Relaxed structures from a DFT study of these cases:
- an O vacancy with added H near the interface of amorphous HfO2 on amorphous In3GaZn2O8
- an O vacancy near the interface of amorphous HfO2 on amorphous In3GaZn2O8

They can include metastable forms and reference structures, such as a clean host or a free molecule. Learned potentials proposed many of the starting structures, and made any amorphous part.

A periodic cell (Ga10HHf40In30O159Zn20, net moment 1 μB), relaxed in r2SCAN:
260
Lattice="11 0 0 0 11 0 0 0 26.6804" pbc="T T T"
O 7.96 0.981 0.003
O 4.341 5.737 0.295
In 1.772 9.272 0.259
Ga 0.846 4.082 0.723
O 3.593 8.357 0.699
H 4.7 0.292 0.759
O 10.493 5.411 0.889
In 9.651 1.815 0.973
Zn 4.943 1.897 1.076
O 0.421 7.801 1.119
O 6.892 9.777 1.296
O 6.998 5.308 1.423
Zn 6.875 7.389 1.404
O 8.825 7.42 1.619
In 9.82 9.33 1.816
O 0.541 2.647 1.925
O 0.824 10.214 1.938
O 1.946 5.062 1.952
In 3.701 6.517 2.075
In 4.882 9.571 2.074
Zn 7.236 0.452 2.198
In 1.8 1.011 2.337
In 8.875 5.273 2.33
O 9.216 0.259 2.444
Ga 0.759 6.462 2.402
O 3.516 2.219 2.465
O 6.335 2.256 2.513
Zn 5.939 4.123 2.483
O 9.09 3.177 2.752
O 5.399 7.618 2.765
O 3.187 10.45 3.066
Zn 3.006 3.875 3.34
O 2.166 7.333 3.261
O 4.601 5.045 3.463
O 10.532 5.882 3.646
O 5.852 10.767 3.612
Zn 4.38 0.993 3.843
In 1.648 9.211 3.838
O 10.379 9.051 3.927
Zn 7.713 2.404 3.964
In 10.94 3.482 3.998
O 7.901 5.634 4.228
O 0.675 1.319 4.252
In 9.97 0.084 4.549
In 5.773 6.6 4.675
In 9.254 7.374 4.69
O 1.834 3.919 4.85
O 7.295 8.11 4.878
O 8.064 0.714 4.968
In 6.681 9.959 5.378
O 3.517 1.401 5.468
O 7.03 3.097 5.661
O 9.77 3.697 5.675
O 3.873 6.903 5.757
Ga 8.063 4.661 5.854
O 1.91 9.149 5.894
In 1.557 1.363 6.237
In 2.61 5.269 6.261
O 6.305 5.492 6.351
O 4.776 9.719 6.398
O 10.754 0.095 6.535
O 9.884 8.006 6.563
Ga 3.446 8.432 6.675
Ga 4.254 0.44 6.874
Zn 5.477 3.584 6.862
In 7.641 1.466 6.973
Zn 0.33 9.206 7.008
O 7.524 10.388 7.239
O 5.574 1.573 7.42
O 8.781 5.38 7.446
O 3.802 4.195 7.524
O 0.989 5.603 7.466
In 10.541 4.048 7.698
O 2.718 0.392 7.857
Ga 9.114 7.127 7.941
O 0.853 2.364 7.951
O 9.084 2.352 8.111
Zn 6.452 6.039 8.159
O 3.004 8.101 8.48
In 10.333 0.603 8.577
O 6.356 4.052 8.786
O 7.517 7.612 8.754
O 0.54 9.768 8.901
Zn 1.384 6.709 9.016
In 7.039 9.733 9.126
O 10.37 7.054 9.288
Zn 5.418 1.334 9.429
Zn 2.099 2.08 9.408
In 2.651 9.979 9.476
In 4.351 4.453 9.568
O 4.925 10.413 9.609
O 7.284 1.173 9.728
In 8.021 3.36 9.781
O 10.034 4.282 9.819
O 5.335 6.393 9.763
O 9.087 10.05 9.753
O 3.992 2.457 9.916
O 2.675 5.651 10.194
Ga 10.521 8.806 10.291
O 10.45 1.251 10.526
In 3.746 7.385 10.645
O 2.295 0.547 10.758
Ga 9.781 5.944 10.801
O 1.274 7.898 10.761
In 6.983 7.089 11.041
O 1.647 3.035 11.198
O 7.985 5.286 11.175
O 6.587 9.111 11.155
In 8.565 0.587 11.271
O 9.143 7.691 11.352
In 10.611 3.079 11.635
O 3.471 9.175 11.586
Ga 5.098 10.149 11.584
O 8.496 2.714 11.79
Zn 0.759 0.402 11.87
In 3.557 1.967 11.968
O 4.04 4.101 12.1
In 2.041 4.875 12.085
O 10.828 9.702 12.088
O 5.418 0.911 12.241
O 10.863 5.28 12.188
O 5.244 6.833 12.461
In 1.366 8.349 12.805
Zn 8.088 4.264 12.915
O 8.053 10.693 13.035
In 9.127 8.809 13.128
O 10.788 1.516 13.164
Ga 4.982 5.17 13.217
O 2.264 6.496 13.451
O 2.587 1.004 13.578
O 5.171 9.866 13.659
O 6.405 4.168 13.754
O 1.205 3.913 13.944
O 10.68 7.576 13.945
Zn 5.805 8.04 13.94
O 7.665 7.675 14.01
Hf 6.351 0.418 14.201
O 9.252 4.655 14.405
Hf 0.067 5.657 14.393
Zn 3.363 10.382 14.356
Zn 9.762 0.729 14.69
Hf 1.164 2.054 14.69
O 2.241 8.782 14.722
O 4.334 5.321 14.979
O 5.208 1.952 15.054
O 8.067 0.406 15.397
Hf 3.114 6.959 15.382
O 0.459 10.948 15.378
Zn 8.306 6.721 15.508
O 10.408 2.425 15.687
Hf 5.836 3.909 15.718
O 4.878 7.984 15.656
O 1.517 5.843 15.958
O 2.459 2.418 16.217
O 5.82 10.772 16.156
O 7.502 2.805 16.339
O 6.994 5.441 16.349
O 10.019 5.987 16.274
O 3.088 10.763 16.304
Hf 9.255 3.906 16.403
Hf 1.345 9.746 16.642
Hf 4.338 1.243 16.815
O 7.641 7.944 17.018
Hf 5.808 8.938 17.17
Hf 7.792 0.925 17.309
O 4.699 3.416 17.313
O 2.516 7.835 17.326
O 10.802 8.303 17.379
O 0.102 4.099 17.615
Hf 0.622 6.43 17.703
O 9.489 10.678 17.652
Hf 1.98 3.32 17.909
O 8.607 4.627 18.219
O 5.944 1.285 18.294
O 9.204 2.046 18.301
Hf 7.076 6.019 18.316
Hf 9.03 8.805 18.314
O 5.297 7.381 18.392
O 4.49 9.891 18.518
O 7.224 10.031 18.49
O 1.281 10.652 18.472
O 3.353 1.902 18.653
O 2.181 5.164 18.748
O 0.871 2.111 19.117
Hf 10.468 0.539 19.241
O 5.97 4.835 19.34
Hf 3.563 8.132 19.279
Hf 5.237 3.013 19.398
Hf 10.025 3.644 19.437
O 10.656 5.837 19.522
O 8.35 7.17 19.464
O 1.433 7.684 19.716
Hf 2.504 0.636 20.036
O 9.978 9.469 20.012
Hf 5.918 10.711 20.012
O 6.785 2.432 20.524
Hf 1.511 5.753 20.646
O 4.512 1.03 20.689
O 9.82 1.909 20.743
O 3.609 6.632 20.658
O 2.735 9.658 20.688
O 8.703 4.456 20.752
O 5.155 9.058 20.912
O 0.654 0.146 20.996
O 0.484 3.967 21.037
O 4.238 3.693 21.076
Hf 9.284 6.311 21.128
Hf 0.706 9.048 21.173
O 7.385 10.697 21.332
O 2.301 1.891 21.669
O 0.085 6.954 21.893
Hf 7.491 3.43 22.018
Hf 0.338 2.114 22.071
O 8.031 7.591 22.056
Hf 4.407 5.481 22.154
O 6.412 5.151 22.354
O 2.269 5.621 22.525
Hf 3.938 9.061 22.52
Hf 4.145 2.165 22.569
Hf 8.241 9.518 22.578
O 1.977 8.53 22.788
O 10.24 9.401 22.799
O 4.191 10.997 23.046
O 8.835 5.34 23.095
O 4.865 7.313 23.235
O 6.166 2.279 23.293
O 8.863 2.567 23.341
O 4.041 4.042 23.564
O 0.58 0.658 23.722
O 0.428 3.224 23.798
Hf 7.225 6.573 23.772
Hf 1.35 6.852 23.807
O 7.247 8.668 24.143
O 8.552 10.883 24.276
O 3.183 1.851 24.449
Hf 9.731 4.17 24.532
Hf 10.495 10.245 24.695
Hf 7.49 1.716 24.77
O 3.801 9.147 24.768
O 5.734 5.694 24.949
O 10.934 5.884 24.893
O 2.813 6.283 25.021
Hf 4.046 0.11 25.079
O 6.035 0.185 25.232
O 0.569 8.487 25.234
Hf 1.177 1.868 25.276
O 8.044 3.524 25.518
Hf 3.873 4.303 25.537
O 8.395 6.333 25.468
Hf 4.514 7.355 25.555
Hf 7.331 9.771 25.968
O 10.839 0.552 26.211
O 10.617 3.119 26.193
O 2.383 0.218 26.293
O 5.284 3.111 26.327
O 2.188 3.491 26.263
Zn 6.74 4.69 26.311
Hf 10.04 7.089 26.324
O 9.307 9.156 26.277
O 6.205 8.074 26.357

A periodic cell (Ga10HHf40In30O159Zn20, charge +3), relaxed in r2SCAN:
260
Lattice="11 0 0 0 11 0 0 0 26.6804" pbc="T T T"
O 2.755 0.179 0.016
O 6.152 8.339 0.032
In 1.732 9.26 0.204
O 4.369 5.758 0.326
H 6.08 0.484 0.536
Ga 0.799 4.084 0.738
O 3.517 8.293 0.695
In 9.676 1.725 0.93
O 10.491 5.444 0.907
O 0.378 7.811 1.11
O 6.243 10.696 1.078
Zn 5.095 2.56 1.367
Zn 6.837 7.191 1.449
O 7 5.213 1.466
O 8.761 7.457 1.634
In 9.842 9.307 1.805
O 0.618 2.551 1.855
O 0.799 10.22 1.903
In 1.971 0.957 1.956
O 1.885 5.034 2.019
In 4.788 9.448 2.046
In 3.646 6.448 2.107
In 8.906 5.241 2.32
O 9.109 0.189 2.405
Ga 0.714 6.476 2.416
O 3.597 2.193 2.509
Zn 7.205 0.512 2.732
O 9.204 3.132 2.655
O 6.397 2.342 2.785
O 5.369 7.575 2.784
Zn 6.242 4.272 3.045
O 3.196 10.458 2.97
O 2.12 7.376 3.235
Zn 3.029 3.817 3.405
O 4.555 5.046 3.538
O 10.428 5.983 3.662
O 5.788 10.548 3.686
In 1.611 9.286 3.756
Zn 4.339 0.874 3.909
O 10.366 9.078 3.914
In 0.028 3.271 3.952
O 7.652 5.345 4.115
O 0.703 1.193 4.231
Zn 8.05 2.566 4.185
In 9.951 0.072 4.555
In 5.665 6.63 4.739
In 9.306 7.41 4.724
O 1.805 3.917 4.841
O 7.333 8.014 4.824
O 8.012 0.673 4.914
O 3.515 1.299 5.533
O 9.625 3.493 5.463
In 6.668 9.834 5.454
O 3.758 6.916 5.693
O 6.969 3.077 5.785
O 1.872 9.326 5.798
Ga 7.95 4.67 5.886
In 1.55 1.126 6.25
In 2.58 5.242 6.283
O 6.3 5.587 6.401
O 4.769 9.641 6.427
O 10.67 0.037 6.531
O 9.883 8.014 6.592
Ga 3.335 8.455 6.604
Ga 4.247 0.354 6.97
In 7.596 1.411 7.029
Zn 5.439 3.517 6.971
Zn 0.351 9.179 7.035
O 7.533 10.331 7.243
O 8.923 5.356 7.284
O 5.545 1.515 7.471
O 0.952 5.525 7.462
O 3.812 4.256 7.56
In 10.55 3.947 7.65
O 2.702 0.26 7.924
O 0.861 2.265 7.901
Ga 9.14 7.061 7.949
O 9.088 2.34 8.062
Zn 6.287 6.085 8.227
O 2.796 8.069 8.31
In 10.303 0.575 8.574
O 7.528 7.533 8.746
O 6.33 4.098 8.806
O 0.483 9.77 8.894
Zn 1.432 6.696 9
In 7.022 9.639 9.133
O 10.405 7.023 9.288
Zn 2.117 1.944 9.371
Zn 5.416 1.282 9.498
In 4.306 4.454 9.637
In 2.607 9.782 9.573
O 4.98 10.35 9.599
O 7.302 1.22 9.671
O 9.041 10.03 9.743
In 8.003 3.363 9.773
O 10.015 4.256 9.773
O 3.982 2.428 9.893
O 5.255 6.429 9.873
O 2.625 5.654 10.245
Ga 10.495 8.798 10.283
O 10.429 1.214 10.514
O 1.316 8.026 10.736
O 2.305 0.463 10.758
Ga 9.788 5.912 10.784
In 6.994 7.052 11.066
In 3.728 7.202 11.134
In 8.525 0.571 11.247
O 1.651 2.969 11.187
O 7.995 5.254 11.172
O 6.643 9.079 11.194
O 9.158 7.66 11.339
In 10.602 3.044 11.579
O 3.526 9.166 11.615
Ga 5.145 10.111 11.588
Zn 0.749 0.392 11.849
O 8.495 2.688 11.771
In 3.556 1.911 11.945
O 4.062 4.088 12.064
In 2.023 4.795 12.116
O 10.785 9.71 12.094
O 5.441 0.886 12.212
O 10.861 5.239 12.173
O 5.372 6.784 12.57
In 1.332 8.374 12.812
Zn 8.063 4.21 12.903
O 8.05 10.702 13.026
In 9.113 8.805 13.108
O 10.829 1.529 13.153
Ga 4.99 5.105 13.249
O 2.582 6.608 13.2
O 2.634 1.005 13.606
O 5.205 9.856 13.681
O 6.403 4.099 13.78
O 10.7 7.519 13.885
O 1.239 3.949 13.962
Zn 5.861 8.051 14.036
O 7.71 7.682 14.053
Hf 6.375 0.411 14.207
O 9.203 4.609 14.405
Hf 10.977 5.606 14.369
Zn 3.392 10.367 14.371
Zn 9.791 0.741 14.657
Hf 1.192 2.052 14.686
O 2.231 8.784 14.709
O 4.33 5.293 14.992
O 5.21 1.937 15.07
Hf 3.161 6.98 15.323
O 8.111 0.382 15.382
O 0.512 10.987 15.38
Zn 8.285 6.719 15.556
O 10.431 2.437 15.67
Hf 5.838 3.897 15.742
O 4.887 8.001 15.717
O 1.497 5.931 15.826
O 2.479 2.386 16.234
O 5.86 10.759 16.18
O 7.503 2.783 16.336
O 9.999 5.956 16.258
Hf 9.245 3.874 16.405
O 6.985 5.426 16.38
O 3.153 10.69 16.355
Hf 1.344 9.748 16.642
Hf 4.353 1.224 16.804
O 7.648 7.936 17.054
Hf 7.84 0.904 17.284
O 2.523 7.811 17.298
O 10.828 8.275 17.324
Hf 5.852 8.962 17.259
O 4.687 3.437 17.353
O 0.147 4.122 17.589
Hf 0.623 6.391 17.627
O 9.566 10.668 17.647
Hf 2.009 3.296 17.922
O 8.635 4.627 18.22
O 5.968 1.298 18.264
O 9.232 2.045 18.284
Hf 7.074 6.002 18.348
Hf 9.084 8.797 18.304
O 5.303 7.311 18.389
O 7.286 10.067 18.485
O 1.369 10.61 18.498
O 3.377 1.865 18.663
O 2.207 5.189 18.715
O 4.627 9.804 18.748
O 0.869 2.094 19.085
Hf 3.512 8.071 19.151
Hf 10.494 0.515 19.268
Hf 5.217 2.985 19.378
Hf 10.059 3.661 19.405
O 6.087 4.751 19.449
O 10.678 5.872 19.508
O 8.339 7.175 19.473
O 1.468 7.708 19.742
O 10.13 9.374 19.942
Hf 2.604 0.552 20.041
Hf 6.236 0.001 20.104
O 6.8 2.225 20.469
Hf 1.536 5.774 20.613
O 3.694 6.682 20.628
O 4.559 1.068 20.722
O 9.865 1.95 20.723
O 2.962 9.58 20.738
O 8.742 4.469 20.763
O 0.735 0.114 20.995
O 0.538 3.998 20.989
O 8.008 10.867 20.992
O 4.271 3.712 21.08
Hf 9.309 6.353 21.114
Hf 0.737 9.033 21.203
O 2.318 1.917 21.598
O 5.859 9.608 21.632
Hf 7.467 3.398 21.898
O 0.123 6.975 21.904
Hf 0.373 2.154 21.994
Hf 4.433 5.519 22.128
O 8.009 7.622 22.055
O 6.436 5.118 22.396
O 2.314 5.655 22.506
Hf 4.064 9.135 22.549
Hf 7.982 9.588 22.453
Hf 4.095 2.213 22.559
O 2.014 8.58 22.85
O 10.1 9.398 22.764
O 4.006 0.091 23.064
O 8.898 5.45 23.068
O 6.128 2.257 23.191
O 4.905 7.316 23.191
O 8.785 2.66 23.299
O 4.067 4.089 23.592
O 0.469 0.732 23.655
O 0.343 3.312 23.737
Hf 7.237 6.587 23.721
Hf 1.383 6.89 23.771
O 7.104 8.654 24.244
O 8.411 10.88 24.157
O 3.046 1.903 24.48
Hf 9.652 4.285 24.524
Hf 10.402 10.277 24.567
Hf 7.461 1.801 24.689
O 3.9 9.201 24.764
O 10.971 5.929 24.918
O 5.782 5.831 25.026
O 2.877 6.385 25.033
Hf 3.996 0.19 25.063
Hf 1.062 2.032 25.15
O 0.516 8.559 25.217
O 5.946 0.336 25.251
O 7.972 3.585 25.479
Hf 3.814 4.393 25.534
O 8.415 6.312 25.455
Hf 4.575 7.421 25.597
Hf 7.311 9.852 25.883
O 0.031 0.533 26.166
O 10.543 3.153 26.181
O 2.122 3.592 26.227
O 5.226 3.127 26.301
Zn 6.685 4.698 26.345
Hf 10.031 7.124 26.293
O 9.23 9.21 26.278
O 8.102 0.949 26.471

A periodic cell (Ga10HHf40In30O159Zn20, charge +3), relaxed in r2SCAN:
260
Lattice="11 0 0 0 11 0 0 0 26.6804" pbc="T T T"
O 4.405 5.755 0.304
In 1.745 9.407 0.437
O 4.24 0.44 0.602
Zn 6.119 1.44 0.595
O 3.53 8.327 0.631
Ga 0.827 4.051 0.708
O 10.472 5.412 0.861
H 3.784 1.147 1.137
In 9.646 1.772 1.188
O 6.627 10.197 1.2
O 0.255 10.923 1.159
O 0.391 7.947 1.26
O 7.002 5.279 1.401
Zn 6.822 7.306 1.419
O 8.778 7.493 1.653
In 9.794 9.396 1.813
Zn 5.608 3.943 1.912
O 1.919 5.08 1.89
In 4.712 9.581 1.976
O 0.435 2.791 2.057
In 3.662 6.495 2.05
In 8.825 5.265 2.339
O 3.269 2.115 2.441
Ga 0.73 6.448 2.382
In 1.539 1.002 2.525
O 9.044 0.197 2.603
O 6.144 2.09 2.629
O 2.546 10.1 2.562
O 5.335 7.631 2.725
Zn 7.118 0.183 2.824
O 8.966 3.167 2.784
Zn 2.943 3.854 3.266
O 4.604 4.939 3.289
O 2.148 7.187 3.338
O 10.492 5.89 3.621
Zn 4.499 1.31 3.726
O 5.45 10.575 3.729
O 10.476 9.116 3.904
Zn 7.545 2.536 3.965
In 10.879 3.551 4.049
In 1.655 8.987 4.08
O 7.904 5.649 4.249
O 0.457 1.319 4.322
In 5.758 6.507 4.568
In 9.218 7.396 4.64
In 9.795 0.049 4.684
O 7.27 8.149 4.696
O 1.819 3.881 4.831
O 7.815 0.641 4.915
O 3.353 1.1 5.279
In 6.523 9.841 5.481
O 7.007 3.102 5.714
O 9.727 3.729 5.698
O 3.839 6.85 5.721
Ga 8.025 4.681 5.892
O 1.892 9.041 6.064
In 1.482 1.344 6.252
In 2.562 5.228 6.264
O 6.271 5.528 6.324
O 9.819 8.004 6.519
O 4.723 9.613 6.536
O 10.689 0.035 6.568
Ga 4.136 0.362 6.799
Ga 3.452 8.289 6.792
Zn 5.441 3.592 6.883
In 7.528 1.435 7.03
Zn 0.263 9.156 7.108
O 7.495 10.352 7.238
O 5.444 1.524 7.317
O 3.762 4.177 7.523
O 8.731 5.377 7.477
O 0.949 5.607 7.458
In 10.501 4.053 7.725
O 2.644 0.374 7.836
O 0.803 2.361 7.939
Ga 9.065 7.131 7.934
O 9.038 2.333 8.075
Zn 6.397 6.037 8.16
In 10.271 0.595 8.606
O 2.975 8.045 8.562
O 6.313 4.031 8.747
O 7.461 7.62 8.715
O 0.502 9.773 8.937
Zn 1.344 6.683 9.056
In 6.985 9.712 9.139
O 10.327 7.061 9.266
Zn 5.335 1.301 9.372
Zn 2.038 2.081 9.421
In 2.623 9.964 9.499
O 7.22 1.173 9.646
In 4.317 4.439 9.594
O 4.877 10.394 9.608
O 9.036 10.05 9.748
In 7.983 3.374 9.771
O 10 4.274 9.814
O 5.308 6.369 9.775
O 3.945 2.442 9.89
O 2.642 5.639 10.202
Ga 10.48 8.8 10.319
O 10.391 1.254 10.536
In 3.725 7.351 10.709
O 2.25 0.545 10.751
Ga 9.753 5.946 10.8
O 1.209 7.877 10.778
In 6.952 7.078 11.064
In 8.482 0.597 11.249
O 1.61 3.031 11.194
O 7.955 5.277 11.157
O 6.539 9.095 11.152
O 9.106 7.688 11.348
In 10.572 3.076 11.649
O 3.426 9.169 11.586
Ga 5.06 10.141 11.601
O 8.441 2.709 11.767
Zn 0.717 0.405 11.871
In 3.538 1.958 11.956
O 4.03 4.097 12.068
In 2.016 4.863 12.095
O 10.793 9.706 12.095
O 5.401 0.906 12.225
O 10.83 5.268 12.182
O 5.219 6.831 12.468
In 1.342 8.358 12.815
Zn 8.066 4.262 12.913
O 8.007 10.691 13.014
In 9.1 8.815 13.133
O 10.781 1.528 13.172
Ga 4.957 5.158 13.213
O 2.277 6.513 13.426
O 2.584 1.007 13.577
O 5.15 9.868 13.66
O 6.387 4.169 13.754
O 1.207 3.927 13.943
O 10.658 7.576 13.938
O 7.647 7.668 14.006
Zn 5.792 8.043 13.952
Hf 6.345 0.418 14.198
O 9.233 4.658 14.399
Hf 0.05 5.662 14.385
Zn 3.347 10.387 14.365
Zn 9.775 0.742 14.7
Hf 1.175 2.066 14.689
O 2.222 8.79 14.735
O 4.323 5.32 14.974
O 5.207 1.954 15.064
O 8.078 0.402 15.39
Hf 3.119 6.97 15.37
O 0.475 10.973 15.402
Zn 8.299 6.724 15.51
O 10.418 2.444 15.677
Hf 5.828 3.92 15.717
O 4.883 7.991 15.675
O 1.521 5.859 15.936
O 2.468 2.404 16.227
O 5.837 10.774 16.161
O 7.5 2.814 16.338
O 10.023 5.989 16.267
O 3.105 10.75 16.326
Hf 9.255 3.904 16.389
O 6.98 5.453 16.361
Hf 1.352 9.761 16.655
Hf 4.345 1.239 16.816
O 7.667 7.959 17.035
Hf 5.835 8.95 17.173
Hf 7.812 0.936 17.297
O 4.684 3.434 17.324
O 2.528 7.837 17.339
O 10.818 8.311 17.399
O 0.136 4.114 17.61
Hf 0.635 6.437 17.673
O 9.516 10.681 17.672
Hf 2.015 3.331 17.91
O 8.624 4.644 18.213
O 5.958 1.298 18.288
O 9.253 2.067 18.251
Hf 7.08 6.029 18.321
Hf 9.05 8.812 18.338
O 5.315 7.387 18.398
O 4.532 9.899 18.548
O 7.256 10.053 18.516
O 1.306 10.659 18.52
O 3.37 1.907 18.679
O 2.21 5.178 18.754
Hf 10.497 0.554 19.233
O 0.906 2.138 19.164
Hf 3.59 8.148 19.252
Hf 5.243 3.019 19.373
Hf 10.045 3.672 19.392
O 5.994 4.836 19.369
O 10.693 5.881 19.512
O 8.354 7.181 19.479
O 1.479 7.715 19.741
Hf 5.97 10.752 20.023
Hf 2.52 0.675 20.088
O 9.999 9.46 20.077
O 6.812 2.416 20.487
Hf 1.552 5.775 20.633
O 4.536 1.058 20.719
O 9.793 1.935 20.69
O 8.751 4.51 20.739
O 3.65 6.668 20.666
O 2.78 9.692 20.727
O 0.659 0.184 21.042
O 0.478 4.003 21.031
O 5.235 9.115 20.959
O 4.282 3.69 21.096
Hf 9.348 6.357 21.093
Hf 0.779 9.052 21.168
O 7.43 10.753 21.39
O 2.316 1.895 21.799
Hf 7.528 3.46 21.924
O 0.147 6.982 21.907
Hf 0.281 2.17 22.017
Hf 4.45 5.495 22.131
O 8.121 7.655 22.074
O 6.474 5.189 22.329
O 2.325 5.608 22.515
Hf 4.012 9.088 22.529
Hf 4.212 2.186 22.568
Hf 8.312 9.572 22.593
O 2.036 8.544 22.843
O 10.357 9.393 22.896
O 4.211 0.048 23.097
O 8.903 5.398 23.099
O 9.011 2.623 23.212
O 4.96 7.308 23.227
O 6.29 2.305 23.276
O 4.157 4.063 23.595
O 0.566 3.388 23.738
Hf 7.238 6.635 23.703
O 0.271 0.879 23.782
Hf 1.422 6.829 23.814
O 7.22 8.758 24.124
O 8.687 10.888 24.312
Hf 9.808 4.238 24.446
Hf 7.692 1.73 24.608
O 3.356 1.959 24.595
Hf 10.705 10.171 24.651
O 3.954 9.142 24.755
O 0.001 5.862 24.949
O 5.822 5.72 24.968
O 2.915 6.26 25
Hf 4.011 0.084 25.119
Hf 1.344 2.074 25.065
O 6.08 0.318 25.265
O 0.576 8.378 25.298
O 8.166 3.552 25.424
O 8.432 6.456 25.442
Hf 4.568 7.351 25.545
Hf 4.013 4.283 25.581
O 1.834 10.968 25.61
Hf 7.35 9.808 25.951
O 10.728 2.787 26.201
O 2.216 3.599 26.244
Zn 6.98 4.816 26.229
Hf 10.079 7.129 26.323
O 9.36 9.272 26.28
O 6.242 8.149 26.438
O 8.057 1.123 26.637
O 5.415 3.226 26.655
